Relaxed structures: amorphous SiO2/HfO2 with an oxide layer of 75% Nd and 25% Ta

Each slab has the added oxide between SiO2 below and HfO2 above. Learned potentials melted, quenched and relaxed it. DFT then relaxed only its middle, for up to 12 steps.

A slab (Hf24Nd6O110Si24Ta2), relaxed in r2SCAN:
166
Lattice="10.5 0 0 0 10.5 0 0 0 30" pbc="T T F"
O 1.498 8.148 5.389
O 4.139 8.991 5.519
O 9.318 9.075 5.491
O 3.448 6.298 5.809
O 6.758 9.815 5.759
Si 2.994 7.885 5.992
Si 0.307 8.926 6.18
O 0.81 10.486 6.284
Si 5.265 9.789 6.445
Si 8.231 9.89 6.417
O 5.073 0.924 6.62
O 8.931 0.849 6.809
O 4.364 3.748 6.85
O 0.397 2.699 7.061
Si 3.603 5.219 7.07
Si 0.012 1.104 7.172
Si 4.455 2.186 7.457
O 2.082 4.79 7.5
O 2.825 8.132 7.6
O 10.45 8.149 7.599
O 2.952 1.601 7.655
O 5.263 8.869 7.823
O 8.076 9.159 7.85
Si 1.056 3.74 8.17
O 4.382 6.175 8.178
O 8.307 6.559 8.27
Si 9.045 8.014 8.428
Si 4.171 7.804 8.458
O 0.596 0.721 8.67
O 5.297 2.321 8.855
Si 2.056 1.378 8.988
O 6.665 4.502 8.971
O 10.365 4.466 8.977
O 1.814 2.935 9.375
Si 7.586 5.769 9.544
Si 6.047 3.316 9.804
O 2.885 0.336 9.853
O 9.168 8.274 10.042
O 3.966 8.381 9.967
Si 10.252 5.049 10.465
O 0.474 6.476 10.52
O 6.569 6.621 10.464
O 8.645 5.124 10.591
Si 3.877 9.877 10.716
O 5.275 0.096 10.977
O 6.068 3.117 11.309
Si 10.186 7.735 11.265
O 8.986 1.308 11.423
O 0.674 9.01 11.481
O 0.374 3.961 11.566
O 2.74 5.109 11.793
O 2.636 2.398 11.859
Nd 7.417 10.203 11.924
Si 6.239 6.765 12.081
Si 1.964 3.767 12.203
O 4.653 6.69 12.239
O 3.124 9.782 12.173
O 9.504 7.149 12.555
O 6.754 8.153 12.637
Hf 9.722 2.453 12.689
Si 1.783 9.021 12.673
Si 3.23 6.29 12.813
O 2.175 7.478 12.84
Nd 4.695 1.954 12.908
O 6.978 5.707 13.07
O 8.17 3.379 13.202
O 8.921 9.568 13.608
O 6.094 0.274 13.733
O 1.63 3.762 13.796
Si 7.095 4.3 13.989
O 1.141 9.616 14.036
O 10.249 1.298 14.146
O 5.663 3.646 14.053
O 3.244 5.754 14.329
Si 10.122 10.223 14.44
Nd 8.162 7.446 14.462
Si 2.257 4.654 15.041
O 4.194 1.47 15.084
O 7.936 4.83 15.285
Ta 5.667 0.035 15.587
O 4.325 9.203 15.658
O 0.984 5.167 15.831
O 3.335 3.934 16.014
O 7.093 9.28 16.006
O 9.959 9.781 15.99
O 6.885 1.551 16.095
O 6.334 6.446 16.516
O 1.836 1.591 16.604
Ta 3.577 2.169 16.754
O 8.883 7.209 16.763
O 2.024 7.475 16.754
O 9.445 2.176 16.93
Nd 4.441 7.438 17.077
Nd 1.647 9.648 17.063
Hf 7.841 5.451 17.229
Si 7.895 1.879 17.295
O 4.62 0.65 17.412
Hf 8.528 9.043 17.507
Hf 1.172 5.945 17.697
O 7.397 3.297 18.015
O 7.849 0.507 18.241
Hf 0.487 2.37 18.158
O 1.61 4.013 18.269
O 9.762 5.309 18.322
O 10.26 9.354 18.535
O 3.816 2.751 18.666
O 3.215 6.022 18.651
O 3.381 8.927 18.718
O 1.608 0.793 18.952
O 7.106 8.551 18.992
O 6.868 5.547 19.119
O 9.942 1.801 19.72
Hf 3.246 4.358 19.743
O 1.11 6.845 19.699
Nd 3.763 0.608 19.864
O 6.16 1.72 20.007
Hf 6.871 3.597 19.994
Hf 7.005 10.451 20.134
Hf 2.948 7.722 20.191
Hf 0.071 10.48 20.2
Hf 10.073 5.652 20.344
Hf 6.779 7.072 20.408
O 4.796 7.048 20.47
O 5.074 4.155 20.716
O 8.762 6.989 20.684
O 8.638 4.139 20.778
O 1.598 4.272 20.796
O 1.799 9.411 20.8
O 5.302 9.625 20.755
O 8.737 9.797 20.814
O 3.405 0.331 22.39
O 6.925 0.333 22.395
O 10.42 0.338 22.395
O 3.421 5.583 22.393
O 6.903 5.586 22.395
O 10.422 5.587 22.39
O 3.414 3.054 22.576
O 6.91 3.06 22.583
O 10.415 3.064 22.593
O 3.418 8.306 22.584
O 6.922 8.31 22.592
O 10.42 8.31 22.582
Hf 1.668 4.177 22.874
Hf 5.16 4.18 22.878
Hf 8.663 4.175 22.875
Hf 1.669 9.428 22.876
Hf 5.168 9.421 22.874
Hf 8.672 9.429 22.881
Hf 3.412 1.59 23.971
Hf 6.913 1.593 23.973
Hf 10.416 1.591 23.979
Hf 3.417 6.84 23.977
Hf 6.917 6.839 23.979
Hf 10.42 6.844 23.973
O 5.163 0.299 24.337
O 1.67 5.55 24.345
O 8.665 5.55 24.341
O 1.664 0.299 24.351
O 8.67 0.301 24.353
O 1.67 2.742 24.402
O 5.16 2.74 24.402
O 8.658 2.741 24.401
O 5.162 5.548 24.356
O 1.667 7.992 24.403
O 5.167 7.99 24.404
O 8.672 7.99 24.405

A slab (Hf24Nd6O110Si24Ta2), relaxed in r2SCAN:
166
Lattice="10.5 0 0 0 10.5 0 0 0 30" pbc="T T F"
O 9.98 6.447 5.483
O 8.835 9.25 5.503
O 1.002 4.284 5.829
O 8.344 1.584 5.91
Si 9.176 7.733 6.121
O 3.7 4.014 6.246
O 8.813 4.104 6.224
O 4.013 0.08 6.284
O 2.123 1.965 6.349
Si 10.143 5.045 6.323
O 7.734 7.048 6.313
O 5.351 8.254 6.277
Si 8.335 0.041 6.432
O 6.27 3.27 6.495
Si 7.845 2.907 6.745
Si 2.203 3.553 6.654
O 1.362 9.98 6.708
O 6.756 10.362 6.772
Si 2.582 0.539 6.937
O 5.545 5.747 6.864
Si 5.262 9.753 6.9
Si 6.294 7.138 6.994
Si 5.084 4.227 7.063
O 10.095 8.07 7.418
O 9.394 0.018 7.687
Si 0.196 9.522 7.773
O 10.331 5.324 7.925
O 1.98 3.914 8.243
O 7.871 2.614 8.36
O 2.798 0.661 8.536
O 6.611 7.559 8.541
O 4.989 9.603 8.487
O 4.756 4.007 8.632
Si 0.583 4.335 8.972
O 10.26 2.956 9.145
O 0.914 9.46 9.222
Si 6.137 8.854 9.377
O 3.777 6.55 9.585
Si 8.795 2.598 9.723
O 7.345 9.826 9.702
Si 4.365 5.036 9.838
Si 2.213 10.245 9.772
O 3.09 9.033 10.339
O 0.885 4.919 10.433
O 8.741 1.23 10.56
O 5.687 5.335 10.736
Si 3.968 7.758 10.711
O 5.5 8.287 10.73
O 8.549 3.746 10.869
O 3.354 4.283 10.852
O 1.848 0.698 11.01
Si 7.805 0.009 11.111
Si 1.929 4.419 11.58
O 6.452 0.584 11.836
O 5.749 3.048 11.861
O 8.514 9.412 12.022
Si 5.796 4.61 12.171
O 3.662 7.259 12.19
O 1.665 2.955 12.256
Si 2.291 1.423 12.374
Si 8.649 4.119 12.445
O 3.917 1.321 12.543
Si 5.535 1.648 12.617
O 7.278 4.996 12.71
O 9.707 5.35 12.741
O 1.779 5.481 12.781
Nd 8.178 7.478 13.094
O 4.737 5.123 13.286
Si 4.553 6.779 13.478
O 6.009 7.409 13.521
O 8.82 2.987 13.562
Si 0.486 5.699 13.746
O 1.705 0.899 13.771
O 5.819 1.837 14.169
O 0.134 7.188 14.193
O 3.657 7.088 14.784
Nd 0.202 2.277 14.899
O 0.639 4.617 14.955
O 8.085 8.45 15.175
O 7.457 5.605 15.396
Nd 3.84 1.033 15.458
Nd 7.173 3.124 15.665
O 4.914 9.613 15.773
O 2.337 9.581 16.002
Nd 0.272 8.495 16.087
Ta 7.42 7.162 16.334
Ta 3.745 8.318 16.28
O 2.022 2.329 16.4
O 9.052 2.045 16.454
O 5.314 2.323 16.686
O 1.986 7.103 16.838
O 5.48 7.183 16.824
Nd 1.969 4.669 16.938
O 9.214 6.984 16.938
O 0.26 0.712 18.346
O 3.763 0.757 18.313
O 7.307 3.248 18.317
O 0.466 3.338 18.335
O 7.247 0.71 18.381
O 3.465 3.386 18.413
O 7.282 5.955 18.448
O 7.346 8.383 18.419
O 3.763 8.5 18.371
Hf 8.99 1.846 18.538
O 3.702 5.966 18.546
Hf 2 1.859 18.643
Hf 5.547 1.883 18.611
O 0.381 5.9 18.591
O 0.281 8.462 18.553
Hf 5.517 7.053 18.886
Hf 9.088 7.049 18.971
Hf 2.001 7.139 18.966
Hf 7.283 4.459 19.949
Hf 7.27 9.793 19.926
Hf 0.293 4.44 20.045
Hf 3.749 4.505 20.046
Hf 0.25 9.876 20.004
Hf 3.781 9.859 19.968
O 8.995 0.398 20.124
O 2.031 0.415 20.163
O 5.513 0.378 20.16
O 5.502 3.09 20.329
O 9.052 3.062 20.311
O 5.544 5.585 20.268
O 9.011 5.569 20.31
O 2.031 5.625 20.385
O 5.494 8.377 20.42
O 1.975 3.049 20.454
O 2.085 8.433 20.485
O 9.017 8.405 20.485
O 0.266 4.243 22.108
O 3.765 4.242 22.111
O 7.269 4.246 22.113
O 0.271 9.492 22.12
O 3.78 9.496 22.119
O 7.276 9.497 22.123
O 0.271 1.718 22.302
O 3.771 1.72 22.309
O 7.271 1.723 22.315
O 0.271 6.972 22.306
O 3.771 6.972 22.306
O 7.271 6.973 22.313
Hf 2.02 2.837 22.593
Hf 5.52 2.838 22.599
Hf 9.022 2.838 22.596
Hf 2.022 8.088 22.601
Hf 5.523 8.089 22.605
Hf 9.023 8.091 22.606
Hf 0.273 0.256 23.698
Hf 3.772 0.254 23.7
Hf 7.273 0.255 23.704
Hf 0.269 5.501 23.691
Hf 3.767 5.502 23.692
Hf 7.269 5.503 23.697
O 2.019 1.405 24.124
O 5.519 1.405 24.129
O 9.026 1.406 24.126
O 2.018 4.212 24.061
O 5.518 4.212 24.067
O 9.02 4.214 24.065
O 2.02 6.652 24.122
O 5.517 6.652 24.128
O 9.022 6.653 24.126
O 2.025 9.463 24.07
O 5.523 9.465 24.075
O 9.023 9.464 24.078

A slab (Hf24Nd6O110Si24Ta2), relaxed in r2SCAN:
166
Lattice="10.5 0 0 0 10.5 0 0 0 30" pbc="T T F"
O 6.786 10.088 5.484
O 1.712 0.873 5.612
O 9.535 0.22 5.689
O 4.285 0.281 5.677
O 4.627 8.132 5.743
O 7.779 2.079 6.043
O 3.583 2.873 6.035
O 4.343 5.45 5.99
O 2.183 6.984 6.058
Si 5.308 9.598 6.094
Si 8.001 0.454 6.221
Si 3.167 1.306 6.244
Si 0.483 0.132 6.423
O 9.868 6.897 6.368
Si 3.774 6.914 6.454
O 8.024 4.979 6.634
O 0.832 9.074 6.697
Si 4.42 4.039 6.818
Si 0.841 7.464 6.846
Si 7.532 3.424 6.967
O 5.934 3.531 7.025
Si 8.569 6.41 7.257
O 7.524 7.674 7.499
O 5.565 9.463 7.691
O 3.092 1.121 7.849
O 7.997 10.326 7.751
O 0.487 0.898 7.87
O 3.866 6.94 8.099
O 8.294 2.97 8.318
O 3.903 4.361 8.332
Si 7.041 9.083 8.253
O 1.005 6.893 8.37
Si 1.804 0.98 8.815
O 9.058 6.115 8.768
Si 3.947 5.738 9.206
Si 10.294 6.928 9.468
Si 8.24 2.058 9.675
O 1.856 2.295 9.713
O 9.89 8.507 9.7
O 6.98 9.01 9.843
O 1.361 10.249 9.822
O 9.234 0.749 9.867
O 6.647 1.706 9.875
O 5.313 5.894 10.107
O 2.744 5.925 10.236
Si 10.283 10.017 10.244
O 0.27 6.144 10.815
O 4.198 2.51 10.912
O 8.575 3.012 10.962
Si 5.563 1.673 11.104
Si 2.547 2.486 11.17
O 5.297 0.09 11.316
Si 1.674 5.49 11.347
Si 6.321 9.325 11.298
O 1.87 3.919 11.602
Si 5.565 6.416 11.644
O 5.447 8.04 11.714
O 10.181 9.902 11.864
O 7.023 6.04 12.243
O 2.184 1.434 12.27
O 7.546 9.647 12.294
O 6.373 2.34 12.401
Si 8.009 2.705 12.445
O 4.428 5.76 12.562
O 1.914 6.098 12.845
Si 8.934 10.245 12.898
O 8.733 1.38 13.038
O 8.042 3.992 13.398
Si 7.521 5.553 13.743
Si 3.307 5.668 13.748
Nd 1.223 8.384 14.109
O 9.4 9.562 14.242
O 3.425 4.183 14.386
O 8.679 6.437 14.399
Nd 2.06 2.028 14.456
O 4.312 1.228 14.697
O 6.226 5.459 14.738
O 3.288 6.898 14.783
Nd 5.722 3.086 14.94
O 1.634 10.291 14.925
O 10.497 2.26 15.506
O 7.747 3.416 15.926
O 0.246 8.066 16.11
Hf 9.174 6.908 16.35
Nd 5.183 7.077 16.307
Nd 10.108 10.461 16.318
O 4.272 9.13 16.37
Ta 4.248 0.516 16.472
O 9.948 5.074 16.453
O 7.411 7.941 16.597
O 2.695 1.594 16.729
Ta 9.408 3.274 16.668
O 5.782 1.56 16.822
O 8.823 1.477 17.428
O 0.949 0.028 18.289
O 0.775 3.296 18.32
O 3.543 6.518 18.257
O 9.097 9.51 18.265
Nd 2.143 8.517 18.373
O 3.697 0.107 18.47
O 6.133 3.515 18.536
O 8.661 3.648 18.548
O 0.873 6.611 18.468
O 8.703 6.636 18.456
O 6.116 6.691 18.46
Hf 7.171 1.714 18.595
O 3.345 3.402 18.593
O 6.472 10.286 18.611
Hf 7.414 8.478 18.721
Hf 2.143 1.653 18.801
Hf 2.025 5.008 18.881
Hf 7.266 5.11 19.094
Hf 10.024 10.239 19.937
Hf 4.66 6.821 20.037
Hf 9.989 3.23 20.071
Hf 4.7 3.336 20.081
Hf 10.058 6.811 20.055
Hf 4.89 10.277 20.088
O 0.617 1.553 20.25
O 5.82 1.619 20.213
O 5.893 8.476 20.202
O 0.62 8.574 20.172
O 8.541 1.525 20.284
O 0.611 4.96 20.343
O 3.397 8.536 20.374
O 3.308 1.607 20.513
O 3.267 5.138 20.503
O 5.814 5.105 20.477
O 8.568 8.464 20.484
O 8.585 5.107 20.582
O 4.457 3.308 22.159
O 9.708 3.304 22.155
O 4.458 6.807 22.158
O 9.707 6.803 22.156
O 4.457 10.305 22.158
O 9.707 10.303 22.156
O 1.929 3.304 22.354
O 7.18 3.304 22.353
O 1.929 6.806 22.353
O 7.178 6.804 22.351
O 1.929 10.306 22.354
O 7.178 10.304 22.351
Hf 3.042 1.555 22.642
Hf 8.292 1.554 22.638
Hf 3.042 5.057 22.642
Hf 8.293 5.054 22.638
Hf 3.043 8.556 22.641
Hf 8.292 8.555 22.639
Hf 0.455 3.304 23.742
Hf 5.707 3.304 23.743
Hf 0.454 6.803 23.741
Hf 5.705 6.803 23.742
Hf 0.456 10.303 23.742
Hf 5.706 10.303 23.743
O 4.408 1.557 24.116
O 9.657 1.557 24.113
O 4.408 5.061 24.118
O 9.658 5.056 24.114
O 4.409 8.557 24.117
O 9.658 8.555 24.113
O 1.6 1.553 24.166
O 6.85 1.554 24.164
O 1.599 5.054 24.164
O 6.85 5.053 24.164
O 1.6 8.554 24.166
O 6.851 8.553 24.162

A slab (Hf24Nd6O110Si24Ta2), relaxed in r2SCAN:
166
Lattice="10.5 0 0 0 10.5 0 0 0 29" pbc="T T F"
O 10.209 9.089 5.063
O 5.078 9.391 5.128
O 7.659 10.104 5.054
O 9.969 1.146 5.151
O 5.818 1.536 5.168
O 4.571 6.675 5.245
O 2.568 8.235 5.264
O 1.618 2.688 5.414
Si 6.171 0 5.629
O 4.926 4.071 5.615
Si 9.177 10.267 5.584
O 2.42 5.132 5.655
Si 4.148 8.184 5.718
O 7.561 3.459 5.803
Si 1.2 8.951 5.778
O 1.77 10.483 5.79
Si 0.911 1.338 5.92
Si 6.017 2.934 6.008
Si 4.015 5.354 6.033
Si 1.333 4.062 6.248
O 10.188 4.301 6.255
Si 8.727 3.839 6.892
O 0.701 8.116 7.082
O 9.097 10.41 7.224
O 6.209 0.022 7.26
O 4.386 8.223 7.34
O 0.667 1.459 7.519
O 5.759 2.565 7.578
O 4.184 5.686 7.642
O 1.819 3.884 7.77
O 8.077 5.046 7.753
O 8.884 2.545 7.866
Si 9.695 1.157 8.11
Si 5.887 1.155 8.369
Si 4.749 7.035 8.401
O 6.361 6.863 8.611
Si 0.97 7.788 8.616
O 4.356 0.782 8.794
O 1.059 6.169 8.792
O 2.305 8.66 8.914
Si 7.368 5.692 9.085
Si 1.512 4.621 9.196
O 9.954 1.023 9.726
O 6.768 1.248 9.744
O 0.304 3.565 9.739
O 10.494 8.326 9.835
O 8.599 6.292 9.928
O 4.291 7.404 9.903
O 2.087 1.426 10.03
Si 3.586 0.879 10.201
O 6.484 4.81 10.168
Si 3.121 8.431 10.288
Si 0.637 2.101 10.369
O 2.524 4.606 10.398
O 3.616 9.865 10.849
O 4.526 1.837 11.128
Si 6.13 1.623 11.273
O 2.133 7.718 11.338
Si 0.549 8.032 11.395
Si 8.652 6.661 11.512
Nd 8.733 10.228 11.543
Si 6.58 4.567 11.804
O 8.087 8.127 11.778
O 0.491 2.14 11.946
O 6.825 2.945 11.878
O 10.278 6.667 11.9
O 6.524 0.334 12.136
O 0.311 9.373 12.215
O 7.88 5.446 12.282
Nd 1.663 4.483 12.601
O 5.343 4.867 12.815
O 3.02 6.038 13.296
O 3.513 0.422 13.571
O 9.19 0.458 13.632
Nd 1.314 0.682 13.584
O 5.428 7.312 13.75
Nd 5.277 9.563 13.748
Si 4.506 5.976 13.804
O 2.378 3.022 14.297
O 0.134 4.519 14.291
O 6.917 1.375 14.961
O 7.294 9.007 15.005
O 7.847 4.671 15.108
Ta 8.307 0.072 15.207
Nd 4.394 2.008 15.153
Si 9.452 4.976 15.268
O 4.542 5.703 15.427
O 9.477 6.618 15.442
O 0.843 1.302 15.665
Nd 6.764 6.701 15.776
O 9.974 9.453 15.87
O 4.712 10.275 15.934
Hf 1.262 3.313 16.093
O 5.69 3.664 16.244
Hf 7.539 2.91 16.429
O 9.734 3.897 16.472
O 8.816 1.16 16.741
O 3.185 2.722 16.938
Ta 9.872 7.87 16.953
O 2.026 4.88 17.18
Hf 4.153 4.664 17.282
Hf 0.281 0.493 17.416
O 0.944 7.229 17.466
O 6.217 1.613 17.64
O 8.299 7.02 17.63
O 1.879 9.88 17.72
O 6.965 9.376 17.834
Hf 5.255 10.354 17.791
O 5.947 5.991 17.946
O 0.908 2.289 17.997
O 7.736 3.637 18.253
O 9.669 9.353 18.457
O 3.561 5.971 18.82
O 4.481 3.442 18.981
O 4.487 8.634 18.968
O 4.034 0.763 19.134
Hf 8.077 5.537 19.055
O 9.965 5.508 19.129
Hf 1.444 5.901 19.057
Hf 2.6 2.412 19.155
Hf 6.228 2.615 19.441
Hf 7.954 9.437 19.479
Hf 2.654 9.557 19.482
Hf 5.119 6.823 19.574
O 7.118 0.713 19.986
O 1.702 0.769 20.044
O 1.896 4.133 19.97
O 7.141 7.59 19.989
O 1.858 7.75 19.99
O 6.718 4.488 20.163
O 0.289 2.518 21.666
O 5.54 2.52 21.67
O 0.294 6.021 21.669
O 5.543 6.019 21.669
O 0.292 9.523 21.669
O 5.542 9.521 21.67
O 2.817 2.52 21.868
O 8.068 2.519 21.865
O 2.821 6.018 21.867
O 8.07 6.019 21.863
O 2.82 9.52 21.866
O 8.069 9.52 21.873
Hf 1.707 0.768 22.151
Hf 6.957 0.769 22.155
Hf 1.707 4.269 22.153
Hf 6.956 4.269 22.152
Hf 1.709 7.769 22.152
Hf 6.958 7.769 22.154
Hf 4.292 2.519 23.257
Hf 9.544 2.518 23.253
Hf 4.295 6.018 23.256
Hf 9.543 6.018 23.254
Hf 4.294 9.519 23.255
Hf 9.546 9.518 23.257
O 0.342 0.77 23.626
O 5.59 0.771 23.628
O 0.339 4.269 23.623
O 5.59 4.268 23.626
O 0.341 7.771 23.625
O 5.591 7.767 23.627
O 3.149 0.77 23.679
O 8.4 0.771 23.681
O 3.148 4.27 23.681
O 8.398 4.269 23.677
O 3.15 7.77 23.678
O 8.4 7.766 23.68

A slab (Hf24Nd6O110Si24Ta2), relaxed in r2SCAN:
166
Lattice="10.5 0 0 0 10.5 0 0 0 30" pbc="T T F"
O 7.376 3.233 5.172
O 6.539 0.26 5.58
Si 7.037 1.801 5.957
O 9.09 5.178 6.072
O 6.461 5.6 6.126
Si 7.638 4.477 6.213
O 8.537 1.467 6.485
O 10.352 9.984 6.541
O 4.227 7.091 6.585
O 6.605 8.215 6.644
O 5.668 2.308 6.697
O 0.634 2.072 6.765
O 10.481 7.232 6.8
Si 6.073 9.755 6.796
O 4.453 9.65 6.933
Si 5.798 6.813 6.955
Si 9.944 0.983 7.071
O 2.06 8.692 7.067
O 3.15 3.108 7.162
O 0.946 4.693 7.173
Si 10.15 5.696 7.197
Si 0.469 8.68 7.317
Si 3.575 8.362 7.403
Si 1.544 3.213 7.503
O 7.687 3.846 7.711
Si 4.573 2.698 7.822
O 6.627 10.364 8.212
O 5.784 6.479 8.562
O 9.738 0.863 8.672
O 5.279 3.87 8.737
O 9.519 5.755 8.69
O 4.537 1.378 8.778
O 0.088 8.867 8.899
O 3.736 7.984 8.992
O 1.504 2.949 9.09
Si 6.876 3.673 9.095
Si 5.978 0.838 9.344
O 6.936 2.15 9.633
Si 4.893 7.131 9.748
Si 10.087 10.222 9.75
Si 8.614 5.98 10.028
O 7.413 4.821 10.103
O 8.118 7.492 10.136
Si 1.246 2.223 10.523
O 8.761 9.828 10.546
O 0.772 0.642 10.552
O 6.238 10.317 10.587
O 4.127 5.983 10.666
O 5.831 7.93 10.731
Si 7.321 8.89 10.744
O 1.476 5.371 11.107
O 2.728 2.458 11.263
O 0.171 3.14 11.352
O 9.427 5.557 11.379
Si 2.855 5.942 11.66
Si 0.191 4.693 11.885
O 2.645 7.362 12.378
O 7.364 8.831 12.402
Si 3.377 3.023 12.618
O 5.003 2.85 12.79
O 3.323 4.729 12.778
O 4.735 9.544 13.082
O 6.734 0.826 13.227
Si 6.34 9.747 13.201
O 2.019 10.019 13.43
O 0.284 4.717 13.508
Nd 5.857 5.46 13.489
Si 6.198 2.234 13.773
Ta 3.281 8.513 13.844
O 2.594 2.388 13.85
O 7.277 3.446 13.867
O 10.359 1.642 14.207
O 4.377 7.013 14.274
Ta 1.481 0.903 14.548
O 6.607 9.178 14.736
O 7.296 6.449 14.85
Nd 9.421 3.537 14.991
O 1.857 7.668 15.032
Nd 2.571 5.489 15.227
O 5.642 1.959 15.28
O 4.759 4.603 15.462
Si 7.314 7.9 15.52
O 3.577 9.486 15.704
O 8.821 8.382 15.828
O 0.712 10.054 15.922
O 2.186 1.586 16.217
O 1.131 4.009 16.344
Nd 5.639 10.392 16.558
O 7.904 0.569 16.834
Hf 5.622 3.438 16.764
Hf 2.086 8.631 16.812
O 6.497 8.027 16.931
Hf 9.548 9.785 16.937
O 7.618 3.432 16.974
O 10.156 2.099 17.068
Si 1.243 2.57 17.092
O 3.05 6.909 17.288
O 4.745 1.953 17.705
O 0.228 8.116 17.798
Hf 8.494 2.024 18.28
O 1.953 2.332 18.541
O 5.1 4.791 18.591
O 2.23 9.973 18.627
Nd 6.808 6.6 18.656
O 5.149 10.213 18.839
O 9.19 0.074 18.858
O 1.629 5.226 18.91
O 8.924 5.719 19.009
Hf 3.573 1.03 19.056
Hf 3.435 6.232 19.165
Hf 0.229 6.654 19.304
O 9.778 2.906 19.672
O 7.14 3.001 19.71
O 4.907 7.492 19.752
O 2.116 7.489 20.023
O 7.372 8.352 19.966
O 3.913 2.456 20.423
Nd 1.585 3.556 20.443
Hf 5.347 3.861 20.498
Hf 8.698 4.34 20.512
O 10.266 8.197 20.516
Hf 5.554 9.253 20.503
Hf 1.631 9.356 20.521
Hf 8.826 9.636 20.57
O 3.671 5.109 20.919
O 3.514 10.294 20.934
O 6.902 5.272 20.992
O 10.483 5.3 21.041
O 7.051 0.102 21.082
O 0.158 0.166 21.084
O 1.806 4.089 22.679
O 5.3 4.09 22.677
O 8.802 4.094 22.673
O 1.8 9.34 22.675
O 5.308 9.341 22.674
O 8.799 9.342 22.676
O 1.801 1.365 22.875
O 5.305 1.365 22.869
O 8.803 1.37 22.86
O 1.805 6.615 22.871
O 5.303 6.617 22.867
O 8.802 6.617 22.868
Hf 7.055 0.25 23.158
Hf 0.05 0.252 23.159
Hf 3.552 0.252 23.159
Hf 0.052 5.503 23.159
Hf 3.553 5.5 23.163
Hf 7.051 5.502 23.158
Hf 1.802 2.838 24.263
Hf 5.304 2.834 24.26
Hf 8.802 2.836 24.255
Hf 1.803 8.086 24.259
Hf 5.304 8.086 24.258
Hf 8.802 8.087 24.26
O 0.051 4.13 24.63
O 3.552 4.128 24.637
O 7.051 4.127 24.629
O 0.047 9.379 24.631
O 3.553 9.379 24.627
O 7.052 9.378 24.634
O 0.048 1.688 24.686
O 3.554 1.687 24.686
O 7.057 1.685 24.683
O 0.052 6.938 24.684
O 3.554 6.938 24.686
O 7.051 6.936 24.685
